Relaxed structures: Fm-3m Li2Te(111) on P-3m1 CaMg2Sb2(0001)

7 cells of Li2Te(111) on 7 of CaMg2Sb2(0001), with [1-32] along [5-4-10]; the film is strained by +1.5% and +1.5% in the plane and −0.5% along its normal. The learned potential PET-MAD placed the film on the substrate, for up to three pairs of terminations. DFT then relaxed up to 6 Å on each side of the interface, with the rest of the substrate held and the rest of the film rigid, and the same atoms of each slab alone.

The interface (21 Ca, 70 Li, 42 Mg, 42 Sb and 35 Te atoms), relaxed in r2SCAN+rVV10:
210
Lattice="-2.3259 12.0857 0 -9.3036 -8.0572 0 0 0 51.84" pbc="T T F"
Mg -9.306 -2.681 6.533
Mg -4.655 -2.681 6.533
Mg -6.981 1.347 6.533
Mg -2.329 1.347 6.533
Mg -9.306 5.376 6.533
Mg -4.655 5.376 6.533
Mg -2.329 9.404 6.533
Sb -9.305 -5.368 7.127
Sb -6.979 -1.34 7.127
Sb -2.327 -1.34 7.127
Sb -9.305 2.689 7.127
Sb -4.653 2.689 7.127
Sb -6.979 6.717 7.127
Sb -2.327 6.717 7.127
Ca -9.3 -8.055 9.084
Ca -6.974 -4.027 9.084
Ca -9.3 0.002 9.084
Ca -4.648 0.002 9.084
Ca -6.974 4.031 9.084
Ca -2.322 4.031 9.084
Ca -4.648 8.059 9.084
Sb -9.304 -2.686 10.91
Sb -4.652 -2.686 10.91
Sb -6.978 1.343 10.91
Sb -2.326 1.343 10.91
Sb -9.304 5.371 10.91
Sb -4.652 5.371 10.91
Sb -2.326 9.4 10.91
Mg -9.304 -5.371 11.838
Mg -6.978 -1.343 11.838
Mg -2.326 -1.343 11.838
Mg -9.304 2.686 11.838
Mg -4.652 2.686 11.838
Mg -6.978 6.714 11.838
Mg -2.326 6.714 11.838
Mg -9.304 -2.686 13.816
Mg -4.652 -2.686 13.816
Mg -6.978 1.343 13.816
Mg -2.326 1.343 13.816
Mg -9.304 5.371 13.816
Mg -4.652 5.371 13.816
Mg -2.326 9.4 13.816
Sb -9.304 -5.371 14.743
Sb -6.978 -1.343 14.743
Sb -2.326 -1.343 14.743
Sb -9.304 2.686 14.743
Sb -4.652 2.686 14.743
Sb -6.978 6.714 14.743
Sb -2.326 6.714 14.743
Ca -6.978 -4.029 16.596
Ca -9.304 0 16.596
Ca -4.652 0 16.596
Ca 0 0 16.596
Ca -6.978 4.029 16.596
Ca -2.326 4.029 16.596
Ca -4.652 8.057 16.596
Sb -9.304 -2.686 18.448
Sb -4.652 -2.686 18.448
Sb -6.978 1.343 18.448
Sb -2.326 1.343 18.448
Sb -9.304 5.371 18.448
Sb -4.652 5.371 18.448
Sb -2.326 9.4 18.448
Mg -9.304 -5.371 19.376
Mg -6.978 -1.343 19.376
Mg -2.326 -1.343 19.376
Mg -9.304 2.686 19.376
Mg -4.652 2.686 19.376
Mg -6.978 6.714 19.376
Mg -2.326 6.714 19.376
Mg -9.304 -2.686 21.354
Mg -4.652 -2.686 21.354
Mg -6.978 1.343 21.354
Mg -2.326 1.343 21.354
Mg -9.304 5.371 21.354
Mg -4.652 5.371 21.354
Mg -2.326 9.4 21.354
Sb -9.308 -5.385 22.265
Sb -6.976 -1.349 22.276
Sb -2.326 -1.335 22.281
Sb -9.29 2.684 22.273
Sb -4.658 2.693 22.289
Sb -6.992 6.717 22.271
Sb -2.318 6.715 22.303
Ca -4.701 8.09 24.046
Ca -7.025 -4.043 24.113
Ca -9.197 0.012 24.118
Ca -4.692 0.02 24.117
Ca -11.606 4.007 24.103
Ca -6.991 4.042 24.143
Ca -2.311 3.978 24.08
Sb -9.342 -2.864 26.023
Sb -4.756 -2.584 25.962
Sb -2.396 1.205 25.993
Sb -9.357 5.349 25.975
Sb -4.79 5.585 25.994
Sb -2.102 9.409 25.974
Sb -6.833 1.385 26.131
Mg -2.309 6.708 26.395
Mg -2.203 -1.607 26.762
Mg -4.496 2.932 26.83
Mg -7.228 6.86 26.842
Mg -9.387 -5.578 26.873
Mg -9.121 2.745 26.915
Mg -7.183 -1.291 27.073
Li -4.502 -2.489 28.6
Li -2.657 0.739 28.657
Li -10.604 0.775 28.812
Li -1.475 4.421 28.825
Li -4.968 6.681 28.785
Li -6.379 1.962 28.88
Li -9.488 5.35 28.86
Te -3.92 9.219 29.719
Te -9.298 -1.555 29.819
Te -0.479 1.918 29.81
Te -8.808 2.799 29.845
Te -4.244 4.199 29.757
Te -7.704 7.289 29.791
Te -4.946 -0.131 29.976
Li -8.091 -4.007 30.609
Li -11.482 3.275 30.637
Li -6.872 4.77 30.687
Li -2.629 6.679 30.727
Li -7.638 0.292 30.843
Li -3.288 1.986 30.958
Li -3.974 -2.553 31.053
Li -5.58 -4.738 32.636
Li -9.291 -1.735 32.595
Li -0.561 1.754 32.633
Li -4.278 4.475 32.596
Li -3.669 9.165 32.585
Li -4.968 -0.068 32.724
Li -8.681 2.818 32.653
Te -8.233 -4.238 33.528
Te -11.312 3.218 33.525
Te -6.94 4.888 33.542
Te -2.663 6.654 33.525
Te -7.622 0.349 33.609
Te -3.26 2.038 33.636
Te -3.97 -2.574 33.673
Li -6.618 -2.169 34.495
Li -2.298 -0.442 34.495
Li -10.273 0.709 34.495
Li -5.953 2.435 34.495
Li -1.634 4.162 34.495
Li -9.608 5.313 34.495
Li -5.289 7.039 34.495
Li -8.277 -4.279 36.37
Li -3.958 -2.553 36.37
Li -7.613 0.325 36.37
Li -3.293 2.051 36.37
Li -11.268 3.202 36.37
Li -6.948 4.929 36.37
Li -2.629 6.655 36.37
Te -6.617 -2.168 37.295
Te -2.297 -0.442 37.295
Te -10.271 0.709 37.295
Te -5.952 2.436 37.295
Te -1.633 4.162 37.295
Te -9.607 5.313 37.295
Te -5.287 7.04 37.295
Li -5.621 -4.663 38.219
Li -9.276 -1.785 38.219
Li -4.956 -0.059 38.219
Li -0.637 1.668 38.219
Li -8.611 2.819 38.219
Li -4.292 4.545 38.219
Li -3.627 9.15 38.219
Li -6.616 -2.169 40.095
Li -2.296 -0.443 40.095
Li -10.271 0.708 40.095
Li -5.951 2.435 40.095
Li -1.632 4.162 40.095
Li -9.606 5.313 40.095
Li -5.287 7.039 40.095
Te -5.62 -4.662 41.019
Te -9.275 -1.785 41.019
Te -4.955 -0.058 41.019
Te -0.636 1.668 41.019
Te -8.61 2.819 41.019
Te -4.291 4.546 41.019
Te -3.626 9.15 41.019
Li -8.28 -4.281 41.938
Li -3.961 -2.555 41.938
Li -7.616 0.323 41.938
Li -3.296 2.049 41.938
Li -11.271 3.2 41.938
Li -6.951 4.927 41.938
Li -2.632 6.654 41.938
Li -5.62 -4.654 43.799
Li -9.275 -1.777 43.799
Li -4.956 -0.05 43.799
Li -0.636 1.676 43.799
Li -8.611 2.827 43.799
Li -4.291 4.554 43.799
Li -3.627 9.158 43.799
Te -8.278 -4.274 44.742
Te -3.959 -2.547 44.742
Te -7.614 0.33 44.742
Te -3.294 2.057 44.742
Te -11.269 3.208 44.742
Te -6.949 4.934 44.742
Te -2.63 6.661 44.742
Li -6.619 -2.162 45.372
Li -2.3 -0.435 45.372
Li -10.274 0.716 45.372
Li -5.955 2.442 45.372
Li -1.635 4.169 45.372
Li -9.61 5.32 45.372
Li -5.29 7.046 45.372

The strained slab of Fm-3m Li2Te(111) alone (70 Li and 35 Te atoms), relaxed in r2SCAN+rVV10:
105
Lattice="-2.3259 12.0857 0 -9.3036 -8.0572 0 0 0 30.24" pbc="T T F"
Li -6.616 -2.165 7.068
Li -2.298 -0.438 7.063
Li -10.273 0.713 7.064
Li -5.953 2.438 7.067
Li -1.634 4.165 7.067
Li -9.608 5.317 7.075
Li -5.288 7.044 7.067
Te -5.62 -4.66 7.687
Te -9.275 -1.784 7.688
Te -4.955 -0.057 7.686
Te -0.636 1.67 7.689
Te -8.61 2.821 7.687
Te -4.292 4.548 7.687
Te -3.626 9.151 7.687
Li -8.281 -4.275 8.629
Li -3.959 -2.553 8.631
Li -7.619 0.326 8.629
Li -3.292 2.05 8.632
Li -11.272 3.2 8.632
Li -6.947 4.927 8.631
Li -2.629 6.656 8.631
Li -5.623 -4.657 10.484
Li -9.275 -1.785 10.485
Li -4.962 -0.058 10.483
Li -0.646 1.673 10.489
Li -8.613 2.825 10.486
Li -4.297 4.55 10.484
Li -3.626 9.149 10.489
Te -8.283 -4.28 11.412
Te -3.964 -2.555 11.412
Te -7.618 0.323 11.412
Te -3.3 2.05 11.413
Te -11.274 3.202 11.413
Te -6.953 4.927 11.413
Te -2.635 6.655 11.413
Li -6.623 -2.171 12.299
Li -2.304 -0.445 12.299
Li -10.278 0.706 12.299
Li -5.959 2.433 12.299
Li -1.639 4.159 12.299
Li -9.614 5.31 12.299
Li -5.294 7.037 12.299
Li -8.283 -4.282 14.175
Li -3.963 -2.555 14.175
Li -7.618 0.322 14.175
Li -3.299 2.049 14.175
Li -11.273 3.2 14.175
Li -6.954 4.926 14.175
Li -2.634 6.653 14.175
Te -6.622 -2.171 15.099
Te -2.303 -0.444 15.099
Te -10.277 0.707 15.099
Te -5.958 2.433 15.099
Te -1.638 4.16 15.099
Te -9.613 5.311 15.099
Te -5.293 7.037 15.099
Li -5.627 -4.665 16.023
Li -9.281 -1.788 16.023
Li -4.962 -0.061 16.023
Li -0.642 1.665 16.023
Li -8.617 2.816 16.023
Li -4.297 4.543 16.023
Li -3.633 9.147 16.023
Li -6.621 -2.171 17.899
Li -2.302 -0.445 17.899
Li -10.276 0.706 17.899
Li -5.957 2.433 17.899
Li -1.637 4.159 17.899
Li -9.612 5.31 17.899
Li -5.292 7.037 17.899
Te -5.625 -4.665 18.823
Te -9.28 -1.787 18.823
Te -4.961 -0.061 18.823
Te -0.641 1.666 18.823
Te -8.616 2.817 18.823
Te -4.296 4.544 18.823
Te -3.632 9.148 18.823
Li -8.286 -4.284 19.743
Li -3.966 -2.557 19.743
Li -7.621 0.32 19.743
Li -3.302 2.047 19.743
Li -11.276 3.198 19.743
Li -6.957 4.924 19.743
Li -2.637 6.651 19.743
Li -5.626 -4.657 21.603
Li -9.281 -1.779 21.603
Li -4.961 -0.053 21.603
Li -0.642 1.674 21.603
Li -8.616 2.825 21.603
Li -4.297 4.551 21.603
Li -3.632 9.155 21.603
Te -8.284 -4.276 22.547
Te -3.965 -2.55 22.547
Te -7.62 0.328 22.547
Te -3.3 2.054 22.547
Te -11.274 3.206 22.547
Te -6.955 4.932 22.547
Te -2.636 6.659 22.547
Li -6.625 -2.164 23.177
Li -2.305 -0.438 23.177
Li -10.28 0.713 23.177
Li -5.96 2.44 23.177
Li -1.641 4.166 23.177
Li -9.615 5.317 23.177
Li -5.296 7.044 23.177
